Relaxed point defects in Ga2SbP (I-42d)

Each is one defect in a periodic cell, named by the atoms that it adds and removes. Nearby atoms may have rearranged, and its site needn't be the most stable one. Unless it was free, the lattice is the bulk crystal's, which may come from another functional.

One interstitial P atom (Ga24P13Sb12, charge +3), loosely relaxed in r2SCAN:
49
Lattice="2.8977 -8.693 -5.7469 2.8977 8.693 -5.7469 8.693 -2.8977 5.7469" pbc="T T T"
Sb 5.801 -2.955 -8.653
P 5.638 0.602 -7.551
Ga 7.317 -1.257 -7.358
Ga 4.363 -4.586 -7.188
P 5.846 -5.787 -5.764
Sb 8.624 -2.939 -5.771
Sb 2.939 -8.671 -5.714
Sb 2.925 -2.925 -5.731
P 6.088 -0.03 -5.529
Ga 10.195 -1.369 -4.456
Ga 4.698 -7.279 -4.365
Ga 6.999 -4.343 -4.284
Ga 12.833 -4.299 -4.318
Ga 4.56 -1.432 -4.303
Ga 4.672 4.343 -4.317
Ga 7.205 1.541 -4.19
P 11.211 -3.038 -3.101
P 5.936 -8.718 -2.906
Sb 8.683 -5.847 -2.897
P 5.812 -2.87 -2.862
Sb 2.918 0.037 -2.861
Sb 3.125 -5.766 -2.812
Sb 8.771 0.018 -2.781
P 5.843 2.906 -2.849
Ga 12.18 -1.525 -1.708
Ga 4.389 1.675 -1.456
Ga 10.154 -9.927 -1.424
Ga 7.289 -7.466 -1.438
Ga 10.02 -4.216 -1.402
Ga 7.27 -1.659 -1.437
Ga 1.511 -1.64 -1.404
Ga 10.139 1.766 -1.395
Ga 7.265 4.16 -1.438
Ga 4.46 -4.059 -1.329
P 8.723 -8.701 0.015
Sb 5.895 -5.788 0.029
P 2.961 -2.866 0.036
P 8.689 -2.898 0.026
Sb 5.853 0.016 -0.029
P 8.688 2.947 0.025
Sb 11.51 0.12 0.11
Ga 4.263 -1.451 1.418
Ga 7.488 1.451 1.418
Ga 9.914 -7.256 1.475
Ga 7.532 -4.364 1.473
Ga 9.889 -1.464 1.469
P 8.757 -5.791 2.941
Sb 5.864 -2.92 2.902
P 8.69 -0.007 2.901

One interstitial P atom (Ga24P13Sb12, charge -1), loosely relaxed in r2SCAN:
49
Lattice="2.8977 -8.693 -5.7469 2.8977 8.693 -5.7469 8.693 -2.8977 5.7469" pbc="T T T"
Sb 5.762 -2.958 -8.809
Ga 7.241 -1.185 -7.651
Ga 4.16 1.292 -7.525
Ga 4.346 -4.496 -7.228
P 6.159 0.59 -6.672
P 5.774 -5.725 -5.79
Sb 8.526 -2.695 -5.832
Sb 8.597 2.714 -5.659
Sb 2.996 2.832 -5.743
P 6.307 -0.478 -4.825
Ga 10.288 -1.344 -4.452
Ga 4.573 -7.202 -4.39
Ga 12.762 -4.328 -4.36
Ga 6.99 -4.257 -4.342
Ga 4.647 4.288 -4.35
Ga 4.434 -1.51 -4.055
Ga 7.14 1.412 -3.814
P 5.938 -8.674 -3.128
Sb 2.851 -5.708 -3.055
P 11.417 -2.892 -3.073
Sb 8.649 -5.746 -2.927
Sb 2.809 0.063 -2.795
P 5.809 3.003 -2.755
P 5.739 -3.013 -2.747
Sb 8.93 -0.031 -2.65
Ga 10.148 -9.908 -1.51
Ga 7.206 -7.453 -1.512
Ga 10.088 -4.069 -1.497
Ga 7.274 -1.713 -1.46
Ga 4.313 -4.294 -1.378
Ga 1.421 -1.666 -1.404
Ga 4.328 1.727 -1.43
Ga 10.297 1.702 -1.312
Ga 7.201 4.28 -1.329
P 8.705 -8.64 -0.108
Sb 11.618 -5.661 -0.084
Sb 5.856 0.029 -0.111
P 8.688 2.926 -0.054
Sb 11.556 -11.572 -0.014
P 2.917 -2.924 -0.037
P 8.663 -2.934 0.024
Ga 9.936 -7.131 1.287
Ga 4.254 -1.469 1.29
Ga 7.407 -4.431 1.41
Ga 9.902 -1.438 1.413
Ga 7.447 1.496 1.399
Sb 5.808 -2.903 2.839
P 8.692 0.05 2.826
P 8.722 -5.791 2.856

One interstitial P atom (Ga24P13Sb12, charge -3), loosely relaxed in r2SCAN:
49
Lattice="2.8977 -8.693 -5.7469 2.8977 8.693 -5.7469 8.693 -2.8977 5.7469" pbc="T T T"
Sb 5.821 -0.116 -11.283
Sb 5.613 -3.183 -8.829
P 8.694 -0.013 -8.599
Sb 5.86 2.824 -8.615
Ga 7.093 -1.366 -7.379
Ga 4.52 0.945 -7.227
Ga 4.254 -4.715 -7.124
Sb 3.477 3.104 -6.414
P 5.873 -5.807 -5.768
Sb 8.614 -2.834 -5.805
P 5.882 -0.158 -5.742
Sb 8.703 2.88 -5.746
P 11.521 -0.029 -5.616
Ga 4.68 4.344 -4.515
Ga 4.667 -7.225 -4.321
Ga 7.086 -4.369 -4.299
Ga 12.663 -4.436 -4.317
Ga 4.532 -1.464 -4.279
Ga 7.045 1.4 -4.33
Ga 10.277 -1.475 -4.223
P 5.802 2.927 -3.004
Sb 8.758 -5.859 -2.915
P 5.801 -2.917 -2.885
Sb 2.866 0.099 -2.942
P 11.556 -2.968 -2.847
Sb 8.663 0.007 -2.809
P 11.509 2.913 -2.783
Ga 7.102 4.365 -1.664
Ga 4.403 1.727 -1.519
Ga 7.281 -7.477 -1.427
Ga 10.101 -4.187 -1.393
Ga 4.368 -4.135 -1.432
Ga 7.188 -1.656 -1.404
Ga 1.448 -1.608 -1.435
Ga 9.856 1.844 -1.329
Ga 10.046 -10.122 -1.122
P 8.394 3.245 -0.181
P 8.648 -2.917 -0.004
P 3.015 -2.768 -0.038
Sb 5.888 0.155 -0.024
Sb 11.563 -5.856 0.052
P 10.059 0.732 0.792
Ga 4.219 -1.26 1.374
Ga 7.784 1.437 1.442
Ga 7.452 -4.34 1.469
Ga 9.671 -1.413 1.541
Ga 9.878 -7.28 1.579
Sb 5.797 -2.775 2.799
P 8.481 -0.237 3.232

One interstitial P atom (Ga24P13Sb12, charge -2, atomic moments summing to 0.4 μB), loosely relaxed in r2SCAN:
49
Lattice="2.8977 -8.693 -5.7469 2.8977 8.693 -5.7469 8.693 -2.8977 5.7469" pbc="T T T"
Sb 5.78 -0.047 -11.395
Sb 5.704 -3.081 -8.735
P 8.681 -0.005 -8.606
Ga 7.153 -1.327 -7.294
Ga 4.448 0.998 -7.214
Ga 4.272 -4.666 -7.147
Sb 3.591 3.219 -6.359
P 5.83 -5.815 -5.765
Sb 8.622 -2.849 -5.763
P 5.842 -0.125 -5.747
Sb 8.656 2.9 -5.742
P 11.493 0.002 -5.647
Ga 4.746 4.413 -4.392
Ga 4.63 -7.262 -4.34
Ga 7.057 -4.385 -4.299
Ga 12.761 -4.386 -4.294
Ga 4.537 -1.488 -4.294
Ga 7.022 1.41 -4.323
Ga 10.293 -1.466 -4.237
Sb 2.945 -5.861 -2.912
Sb 8.732 -5.88 -2.925
P 11.55 -2.957 -2.853
P 5.785 -2.937 -2.888
Sb 2.871 0.054 -2.946
P 5.817 2.915 -2.927
Sb 8.642 -0.015 -2.834
P 11.502 2.898 -2.806
Ga 4.365 1.703 -1.5
Ga 7.13 4.286 -1.524
Ga 7.225 -7.447 -1.417
Ga 10.086 -4.2 -1.426
Ga 4.326 -4.126 -1.438
Ga 7.18 -1.683 -1.421
Ga 1.429 -1.624 -1.44
Ga 9.88 1.765 -1.355
Ga 10.009 -10.009 -1.225
P 8.495 3.155 -0.081
Sb 11.553 -5.842 0.028
P 8.62 -2.957 -0.026
P 3.01 -2.737 -0.022
Sb 5.87 0.113 -0.033
P 10.194 0.621 0.755
Ga 4.221 -1.281 1.409
Ga 7.711 1.398 1.406
Ga 9.873 -7.261 1.533
Ga 7.43 -4.354 1.469
Ga 9.712 -1.489 1.478
Sb 5.768 -2.824 2.844
P 8.527 -0.171 3.109

One interstitial Sb atom (Ga24P12Sb13, charge +1), loosely relaxed in r2SCAN:
49
Lattice="2.8977 -8.693 -5.7469 2.8977 8.693 -5.7469 8.693 -2.8977 5.7469" pbc="T T T"
Sb 5.783 -0.02 -11.459
Sb 5.24 -2.647 -8.122
Ga 7.257 -1.221 -7.205
Ga 4.363 1.268 -7.202
Ga 4.113 -4.719 -7.005
P 5.764 -5.82 -5.751
Sb 8.703 -2.915 -5.829
P 5.759 -0.001 -5.791
Sb 8.703 2.835 -5.793
P 11.562 -0.017 -5.749
Sb 3.124 5.226 -4.825
Ga 7.079 -4.363 -4.4
Ga 4.534 -1.459 -4.358
Ga 6.98 1.43 -4.379
Ga 5.403 4.401 -4.352
Ga 4.55 -7.265 -4.305
Ga 10.244 -1.378 -4.343
Ga 12.618 -4.164 -4.221
P 5.888 -2.879 -3.026
P 5.795 -8.729 -2.922
Sb 2.908 -5.779 -2.894
Sb 8.675 -5.799 -2.89
Sb 2.861 -0.061 -2.874
Sb 8.587 0.023 -2.946
Sb 8.709 5.752 -2.88
P 11.422 -2.729 -2.83
P 5.898 2.812 -2.804
P 11.543 2.859 -2.827
Ga 4.57 -4.174 -1.627
Ga 7.247 -7.506 -1.465
Ga 7.218 -1.664 -1.471
Ga 10.003 1.647 -1.494
Ga 4.258 1.657 -1.478
Ga 10.094 -9.974 -1.402
Ga 10.071 -4.111 -1.43
Ga 1.445 -1.759 -1.367
Ga 7.298 4.109 -1.405
P 3.294 -2.832 -0.22
Sb 11.303 -0.202 -0.075
Sb 5.824 0.059 -0.056
P 8.592 -2.944 -0.007
Sb 11.447 -5.805 0.072
P 8.683 2.916 0.06
Ga 7.432 -4.42 1.433
Ga 4.257 -1.391 1.425
Ga 9.831 -7.273 1.493
Ga 9.779 -1.578 1.519
Ga 7.441 1.467 1.451
P 8.6 -0.049 2.885

One interstitial Sb atom (Ga24P12Sb13, charge +3), relaxed in r2SCAN:
49
Lattice="2.8977 -8.693 -5.7469 2.8977 8.693 -5.7469 8.693 -2.8977 5.7469" pbc="T T T"
Sb 5.797 -0.022 -11.469
Sb 5.78 -2.917 -8.626
P 8.662 -0.016 -8.61
Ga 4.391 -4.545 -7.151
Ga 7.148 -1.2 -7.23
Ga 4.356 1.26 -7.193
Sb 8.702 -2.767 -5.753
P 5.77 0.016 -5.757
P 5.812 -5.806 -5.705
P 5.775 5.791 -5.744
Sb 8.712 -5.774 -5.642
Ga 4.54 -1.434 -4.361
Ga 7.052 1.433 -4.357
Ga 4.541 -7.254 -4.275
Ga 12.823 -4.339 -4.278
Ga 10.417 -1.413 -4.269
Ga 4.536 4.36 -4.327
Ga 6.897 -4.182 -4.175
Sb 2.778 -0.126 -2.97
Sb 2.899 -5.775 -2.877
P 11.621 -2.877 -2.879
Sb 8.696 0.006 -2.902
P 5.826 2.907 -2.931
P 11.567 2.897 -2.871
P 5.7 -2.785 -2.793
Sb 8.658 -5.783 -2.71
Ga 4.211 1.519 -1.657
Ga 7.413 4.317 -1.657
Ga 7.325 -1.681 -1.476
Ga 10.129 1.642 -1.461
Ga 10.17 -9.93 -1.362
Ga 7.166 -7.545 -1.375
Ga 4.309 -4.129 -1.415
Ga 10.234 -4.079 -1.424
Ga 1.392 -1.707 -1.396
P 8.706 -8.686 0.005
Sb 5.8 -5.773 -0.018
Sb 11.587 -5.827 -0.004
P 8.72 -2.914 -0.038
Sb 5.791 -0.095 -0.01
Sb 11.586 0.003 -0.015
P 8.686 2.89 0.02
Ga 7.515 -4.375 1.385
Ga 4.053 -1.45 1.445
Ga 9.927 -1.457 1.387
Ga 9.914 -7.238 1.46
Ga 7.575 1.286 1.592
Sb 5.938 -2.761 2.731
P 8.797 -0.098 2.974

One interstitial Sb atom (Ga24P12Sb13, charge -1), loosely relaxed in r2SCAN:
49
Lattice="2.8977 -8.693 -5.7469 2.8977 8.693 -5.7469 8.693 -2.8977 5.7469" pbc="T T T"
Sb 5.745 -3.027 -8.815
Ga 7.32 -1.36 -7.665
Ga 3.961 1.353 -7.573
Ga 4.326 -4.527 -7.199
Sb 6.165 0.644 -6.606
P 5.741 -5.764 -5.753
Sb 8.515 -2.769 -5.786
P 5.821 5.76 -5.751
Sb 14.447 -2.903 -5.733
Sb 2.948 2.858 -5.724
Sb 8.621 2.698 -5.587
Ga 10.254 -1.35 -4.463
P 6.377 -0.627 -4.529
Ga 4.659 4.248 -4.352
Ga 4.547 -7.246 -4.339
Ga 6.954 -4.314 -4.297
Ga 12.762 -4.346 -4.337
Ga 4.394 -1.556 -3.999
Ga 7.153 1.385 -3.706
P 5.95 -8.72 -3.103
P 11.346 -2.93 -3.113
Sb 2.828 -5.7 -3.032
Sb 8.628 -5.786 -2.897
Sb 2.794 0.061 -2.78
P 5.713 -3.074 -2.697
P 5.794 2.986 -2.722
Sb 8.989 -0.039 -2.597
Ga 10.14 -9.922 -1.474
Ga 7.193 -7.481 -1.476
Ga 10.055 -4.08 -1.49
Ga 7.27 -1.727 -1.477
Ga 1.428 -1.68 -1.375
Ga 4.304 1.717 -1.406
Ga 4.314 -4.336 -1.311
Ga 10.303 1.753 -1.276
Ga 7.202 4.264 -1.315
P 8.702 -8.653 -0.08
Sb 11.61 -5.657 -0.087
Sb 5.862 0.022 -0.125
P 8.658 -2.925 0.04
P 8.67 2.925 -0.029
Ga 9.927 -7.119 1.289
Ga 4.285 -1.474 1.294
Ga 7.431 -4.416 1.434
Ga 9.881 -1.439 1.437
Ga 7.43 1.479 1.413
P 8.731 -5.782 2.875
Sb 5.811 -2.911 2.864
P 8.667 0.033 2.851

One interstitial Sb atom (Ga24P12Sb13, charge -3), loosely relaxed in r2SCAN:
49
Lattice="2.8977 -8.693 -5.7469 2.8977 8.693 -5.7469 8.693 -2.8977 5.7469" pbc="T T T"
Sb 5.749 2.914 -8.592
P 8.678 0.04 -8.546
Sb 5.869 -2.613 -8.446
Ga 5.286 0.192 -8.179
Ga 4.326 -4.402 -7.187
Ga 7.378 -1.131 -6.874
Sb 3.567 2.092 -6.391
P 5.793 -5.698 -5.769
P 5.743 5.792 -5.761
P 5.788 0.101 -5.695
Sb 8.639 2.957 -5.694
Sb 8.749 -2.881 -5.596
Sb 14.403 -2.908 -5.581
P 11.516 0.054 -5.634
Ga 4.731 3.856 -4.848
Ga 4.592 -7.133 -4.304
Ga 12.591 -4.518 -4.311
Ga 6.995 -4.302 -4.257
Ga 4.539 -1.334 -4.276
Ga 10.378 -1.412 -4.16
Ga 7.001 1.477 -4.219
P 11.592 -2.914 -2.871
P 5.764 -2.826 -2.856
P 5.701 2.94 -2.919
Sb 8.651 -5.731 -2.794
Sb 8.675 0.015 -2.784
Sb 2.82 0.066 -2.842
P 11.545 2.946 -2.818
Sb 8.634 5.848 -2.811
Ga 4.318 -4.083 -1.464
Ga 7.049 4.22 -1.486
Ga 7.209 -7.412 -1.363
Ga 10.145 -4.051 -1.385
Ga 1.377 -1.59 -1.365
Ga 7.181 -1.614 -1.365
Ga 4.287 1.746 -1.446
Ga 10.066 1.733 -1.391
Ga 10.067 -9.887 -1.273
P 8.377 2.915 -0.136
P 8.655 -2.84 0.036
Sb 5.677 0.037 0.036
Sb 11.542 -5.728 0.085
Sb 10.794 1.126 1.002
Ga 9.888 -7.175 1.509
Ga 7.423 -4.288 1.495
Ga 4.036 -1.443 1.502
Ga 9.886 -1.328 1.455
Ga 7.357 1.47 1.492
P 8.542 0.034 3.027

One interstitial Sb atom (Ga24P12Sb13, charge +2, atomic moments summing to 0.5 μB), loosely relaxed in r2SCAN:
49
Lattice="2.8977 -8.693 -5.7469 2.8977 8.693 -5.7469 8.693 -2.8977 5.7469" pbc="T T T"
Sb 5.803 -2.934 -8.648
P 8.647 -0.036 -8.632
Ga 4.354 -4.53 -7.188
Ga 7.182 -1.247 -7.21
Ga 4.351 1.22 -7.21
P 5.79 0.012 -5.767
P 11.592 -0.019 -5.752
Sb 2.914 2.879 -5.779
P 5.773 5.794 -5.759
P 5.729 -5.765 -5.72
Sb 8.696 -2.871 -5.745
Sb 8.638 2.913 -5.724
Sb 8.835 -5.988 -5.028
Ga 4.527 -7.243 -4.295
Ga 12.87 -4.361 -4.318
Ga 6.763 -4.134 -4.253
Ga 10.375 -1.449 -4.305
Ga 4.479 -1.339 -4.349
Ga 6.986 1.456 -4.309
Ga 4.563 4.33 -4.338
Sb 2.892 -5.785 -2.885
P 11.608 -2.914 -2.921
Sb 2.845 0.042 -2.894
Sb 8.728 0.042 -2.926
P 5.798 2.904 -2.88
P 5.644 -2.704 -2.827
Sb 8.217 -5.52 -2.412
Ga 10.317 1.652 -1.584
Ga 7.353 -1.673 -1.522
Ga 4.285 1.704 -1.485
Ga 7.307 4.146 -1.515
Ga 10.103 -9.953 -1.43
Ga 4.31 -4.11 -1.439
Ga 10.205 -4.071 -1.427
Ga 1.454 -1.651 -1.448
Ga 7.089 -7.609 -1.314
P 8.898 2.881 -0.152
Sb 11.601 -5.785 -0.042
P 8.719 -2.867 -0.014
Sb 5.756 -0.124 -0.038
Ga 7.983 1.105 1.136
Ga 9.97 -7.248 1.378
Ga 7.495 -4.352 1.378
Ga 9.915 -1.425 1.427
Ga 4.084 -1.51 1.483
P 8.788 -5.759 2.771
Sb 5.846 -2.9 2.818
P 8.728 -0.049 2.948
Sb 8.695 -2.898 5.729

One interstitial Sb atom (Ga24P12Sb13, charge -2, atomic moments summing to 0.5 μB), relaxed in r2SCAN:
49
Lattice="2.8977 -8.693 -5.7469 2.8977 8.693 -5.7469 8.693 -2.8977 5.7469" pbc="T T T"
Sb 5.76 -2.893 -8.695
Ga 4.679 0.935 -8.114
Ga 6.539 -0.604 -7.527
Ga 4.281 -4.444 -7.179
Sb 8.37 -2.643 -5.992
P 5.813 -5.671 -5.803
Sb 2.901 -2.72 -5.747
P 11.461 0.103 -5.732
P 5.741 5.769 -5.742
Sb 14.376 -2.869 -5.613
Sb 4.312 1.373 -5.609
Sb 8.619 2.869 -5.63
P 6.237 -0.271 -5.184
Ga 4.978 3.739 -4.774
Ga 10.119 -1.414 -4.48
Ga 4.6 -7.106 -4.42
Ga 12.635 -4.46 -4.275
Ga 7.089 -4.236 -4.344
Ga 4.602 -1.532 -4.069
Ga 7.249 1.408 -3.899
Sb 2.904 -5.561 -3.125
P 11.379 -2.85 -3.144
P 5.673 -8.578 -2.889
Sb 8.666 -5.7 -2.838
Sb 2.874 0.048 -2.822
P 5.857 2.916 -2.752
Sb 8.59 5.829 -2.77
P 5.834 -2.995 -2.723
Sb 8.879 -0.085 -2.608
Ga 7.155 -7.374 -1.456
Ga 4.31 -4.166 -1.372
Ga 10.144 -3.961 -1.445
Ga 1.385 -1.575 -1.352
Ga 4.337 1.728 -1.411
Ga 10.104 1.824 -1.394
Ga 10.02 -9.886 -1.312
Ga 7.184 -1.633 -1.31
Ga 7.065 4.278 -1.248
P 8.512 2.914 -0.043
P 8.663 -2.845 0.075
Sb 5.68 0.01 0.096
Sb 11.049 0.805 0.75
Ga 9.829 -7.039 1.338
Ga 7.37 -4.267 1.485
Ga 3.993 -1.462 1.536
Ga 7.384 1.466 1.505
Ga 9.808 -1.377 1.577
P 8.642 -5.692 2.898
P 8.535 0.041 3.026

One interstitial Ga atom (Ga25P12Sb12, charge +3), relaxed in r2SCAN:
49
Lattice="2.8977 -8.693 -5.7469 2.8977 8.693 -5.7469 8.693 -2.8977 5.7469" pbc="T T T"
Sb 5.912 -2.882 -8.549
Ga 4.455 1.157 -7.297
Ga 4.369 -4.591 -7.08
Ga 7.337 -1.079 -7.087
Sb 2.927 2.938 -5.793
P 5.825 -5.825 -5.722
Sb 2.916 -2.885 -5.749
Sb 8.68 -2.887 -5.734
P 5.785 0.038 -5.719
Ga 12.852 -4.235 -4.373
Ga 4.568 -7.239 -4.287
Ga 7.028 -4.352 -4.31
Ga 4.6 -1.47 -4.313
Ga 10.364 -1.431 -4.317
Ga 7.063 1.48 -4.313
Ga 4.661 4.357 -4.328
P 5.819 -8.667 -2.884
Sb 2.913 -5.754 -2.874
P 5.815 -2.904 -2.89
P 11.585 -2.897 -2.881
Sb 2.95 -0.016 -2.884
Sb 8.684 -0.013 -2.89
P 5.808 2.885 -2.879
Sb 8.686 -5.767 -2.848
Ga 10.136 1.721 -1.591
Ga 1.483 -1.673 -1.468
Ga 7.263 -1.692 -1.466
Ga 7.179 4.226 -1.526
Ga 10.079 -9.935 -1.382
Ga 7.249 -7.444 -1.427
Ga 4.383 -4.112 -1.434
Ga 10.173 -4.141 -1.441
Ga 4.356 1.665 -1.443
P 8.699 -2.92 -0.051
Sb 5.779 -0.051 -0.069
P 8.69 2.954 -0.07
P 8.682 -8.672 0.009
Sb 5.807 -5.781 -0.011
P 2.928 -2.876 -0.029
Sb 0.074 0.027 -0.046
Ga 9.944 -7.243 1.421
Ga 7.484 -4.35 1.398
Ga 9.936 -1.569 1.432
Ga 4.133 -1.454 1.443
Ga 7.29 1.458 1.385
Ga 10.027 1.518 1.449
P 8.74 -5.758 2.818
Sb 5.839 -2.88 2.835
P 8.715 -0.037 2.86

One interstitial Ga atom (Ga25P12Sb12, charge +1), relaxed in r2SCAN:
49
Lattice="2.8977 -8.693 -5.7469 2.8977 8.693 -5.7469 8.693 -2.8977 5.7469" pbc="T T T"
Sb 5.791 -2.909 -8.621
P 8.679 -0.004 -8.622
Ga 4.373 -4.559 -7.158
Ga 7.194 -1.203 -7.206
Ga 4.339 1.247 -7.185
Sb 2.903 -2.914 -5.752
Sb 8.695 -2.819 -5.765
P 5.776 0.013 -5.755
P 5.778 5.794 -5.751
P 5.8 -5.801 -5.734
Sb 2.901 8.678 -5.736
Ga 8.711 -5.778 -5.619
Ga 4.553 -7.24 -4.3
Ga 12.826 -4.353 -4.298
Ga 4.55 -1.44 -4.335
Ga 10.373 -1.43 -4.29
Ga 7.032 1.45 -4.335
Ga 4.549 4.348 -4.326
Ga 6.962 -4.259 -4.223
Sb 2.896 -5.788 -2.874
P 11.605 -2.888 -2.886
Sb 2.844 -0.049 -2.934
Sb 8.689 0.009 -2.883
P 5.811 2.907 -2.916
Sb 8.679 -5.794 -2.758
P 5.738 -2.836 -2.831
Ga 7.335 4.233 -1.553
Ga 4.286 1.598 -1.546
Ga 10.157 -9.936 -1.402
Ga 7.206 -7.508 -1.394
Ga 4.322 -4.128 -1.425
Ga 10.198 -4.1 -1.427
Ga 1.429 -1.678 -1.432
Ga 7.279 -1.677 -1.45
Ga 10.134 1.666 -1.442
P 8.702 -8.699 0.004
Sb 5.794 -5.789 -0.014
P 8.714 -2.906 -0.031
Sb 5.787 -0.058 -0.018
Sb 11.578 0.002 -0.01
P 8.693 2.894 0.004
Ga 9.923 -7.242 1.444
Ga 7.492 -4.36 1.395
Ga 4.091 -1.452 1.436
Ga 9.92 -1.456 1.414
Ga 7.514 1.359 1.533
Sb 5.873 -2.834 2.793
P 8.683 -5.792 2.866
P 8.753 -0.056 2.931

One interstitial Ga atom (Ga25P12Sb12, charge +2, atomic moments summing to 0.6 μB), relaxed in r2SCAN:
49
Lattice="2.8977 -8.693 -5.7469 2.8977 8.693 -5.7469 8.693 -2.8977 5.7469" pbc="T T T"
Sb 5.782 -2.916 -8.633
P 8.667 -0.007 -8.625
Ga 4.37 -4.542 -7.153
Ga 7.186 -1.224 -7.221
Ga 4.351 1.244 -7.193
P 5.781 -0.002 -5.768
P 5.776 5.799 -5.755
P 5.8 -5.785 -5.719
Sb 8.679 -2.839 -5.743
Sb 2.899 8.681 -5.746
Ga 8.72 -5.783 -5.577
Ga 7.041 1.434 -4.362
Ga 4.542 -7.248 -4.295
Ga 12.825 -4.345 -4.301
Ga 4.56 -1.442 -4.335
Ga 10.392 -1.431 -4.294
Ga 4.541 4.355 -4.336
Ga 6.935 -4.243 -4.22
Sb 2.895 -5.781 -2.882
P 11.608 -2.886 -2.888
Sb 2.869 -0.054 -2.906
Sb 8.689 0 -2.9
P 5.808 2.895 -2.947
Sb 8.694 -5.796 -2.785
P 5.739 -2.83 -2.815
Ga 4.282 1.646 -1.551
Ga 7.317 4.182 -1.566
Ga 10.145 1.646 -1.46
Ga 10.151 -9.927 -1.391
Ga 7.192 -7.512 -1.413
Ga 4.317 -4.127 -1.424
Ga 10.198 -4.081 -1.424
Ga 1.423 -1.681 -1.43
Ga 7.29 -1.665 -1.447
P 8.693 -8.685 -0.005
Sb 5.799 -5.781 -0.024
Sb 11.588 -5.803 0.003
P 8.705 -2.896 -0.006
Sb 5.81 -0.04 0.016
Sb 11.585 -0.006 -0.018
P 8.7 2.879 -0.002
Ga 9.913 -7.238 1.447
Ga 7.48 -4.362 1.408
Ga 9.941 -1.453 1.426
Ga 4.065 -1.449 1.439
Ga 7.57 1.343 1.529
Sb 5.851 -2.826 2.807
P 8.68 -5.788 2.866
P 8.763 -0.063 2.949

Ga in place of one P atom (Ga25P11Sb12, charge -2), relaxed in r2SCAN:
48
Lattice="2.8977 -8.693 -5.7469 2.8977 8.693 -5.7469 8.693 -2.8977 5.7469" pbc="T T T"
Sb 5.803 -2.881 -8.624
Sb 5.76 2.888 -8.616
Ga 4.338 -4.531 -7.172
Ga 7.266 -1.164 -7.217
Ga 4.288 1.17 -7.193
Sb 8.66 -2.893 -5.795
Ga 5.794 0.006 -5.781
P 11.573 -0.017 -5.762
P 5.78 -5.801 -5.747
Sb 14.479 -2.91 -5.734
Sb 8.715 2.872 -5.681
Ga 4.554 -7.243 -4.293
Ga 7.028 -4.346 -4.313
Ga 12.798 -4.344 -4.287
Ga 4.642 -1.477 -4.311
Ga 10.284 -1.446 -4.348
Ga 6.952 1.452 -4.286
Ga 4.547 4.347 -4.303
P 5.852 -8.713 -2.939
Sb 8.695 -5.799 -2.874
P 11.523 -2.869 -2.937
Sb 2.914 -0.033 -2.88
Sb 8.696 0.036 -2.874
P 11.594 2.896 -2.868
P 5.789 -2.958 -2.827
P 5.804 2.945 -2.832
Ga 7.276 -1.679 -1.466
Ga 4.334 1.676 -1.454
Ga 10.146 -9.931 -1.436
Ga 7.231 -7.464 -1.442
Ga 4.36 -4.197 -1.4
Ga 10.159 -4.123 -1.448
Ga 1.455 -1.66 -1.427
Ga 10.139 1.673 -1.414
Ga 7.237 4.152 -1.395
Sb 11.573 -5.788 0.028
P 2.91 -2.91 -0.002
P 8.724 -2.879 -0.003
Sb 5.827 0.003 -0.045
Sb 11.6 0.021 -0.033
P 8.689 2.906 0.004
Ga 9.916 -7.251 1.416
Ga 7.498 -4.339 1.421
Ga 4.181 -1.448 1.391
Ga 9.971 -1.432 1.439
Ga 7.461 1.445 1.436
Sb 5.811 -2.906 2.866
P 8.703 -0.001 2.873

Ga in place of one P atom (Ga25P11Sb12, charge -1, atomic moments summing to 0.6 μB), relaxed in r2SCAN:
48
Lattice="2.8977 -8.693 -5.7469 2.8977 8.693 -5.7469 8.693 -2.8977 5.7469" pbc="T T T"
Sb 5.781 -2.899 -8.65
Ga 7.223 -1.161 -7.302
Ga 4.337 1.18 -7.288
Ga 4.335 -4.536 -7.172
P 5.796 -5.789 -5.763
Sb 8.631 -2.85 -5.779
P 11.575 -0.014 -5.767
Sb 2.943 2.87 -5.755
Sb 14.477 -2.902 -5.737
Ga 5.792 0 -5.704
Sb 8.727 2.879 -5.682
P 5.805 5.781 -5.74
Ga 4.567 -7.23 -4.329
Ga 7.022 -4.341 -4.312
Ga 12.797 -4.347 -4.315
Ga 4.594 -1.493 -4.285
Ga 10.296 -1.427 -4.343
Ga 6.993 1.478 -4.269
Ga 4.57 4.337 -4.302
P 5.84 -8.689 -2.944
Sb 2.894 -5.786 -2.895
Sb 8.696 -5.792 -2.878
P 11.527 -2.894 -2.937
Sb 2.901 -0.036 -2.854
Sb 8.702 0.023 -2.85
P 11.593 2.891 -2.856
P 5.783 -2.957 -2.822
P 5.809 2.948 -2.823
Ga 7.264 -1.687 -1.453
Ga 4.344 1.671 -1.452
Ga 10.151 -9.925 -1.444
Ga 7.232 -7.455 -1.445
Ga 4.364 -4.19 -1.39
Ga 10.151 -4.128 -1.44
Ga 1.448 -1.668 -1.411
Ga 10.151 1.657 -1.414
Ga 7.236 4.167 -1.399
Sb 11.565 -5.8 0.028
P 8.722 -2.885 0.004
Sb 5.818 0 -0.035
P 8.683 2.897 0.002
Ga 9.895 -7.246 1.413
Ga 7.497 -4.337 1.431
Ga 4.174 -1.455 1.398
Ga 7.456 1.443 1.438
Ga 9.965 -1.452 1.451
Sb 5.809 -2.901 2.873
P 8.706 0.004 2.868
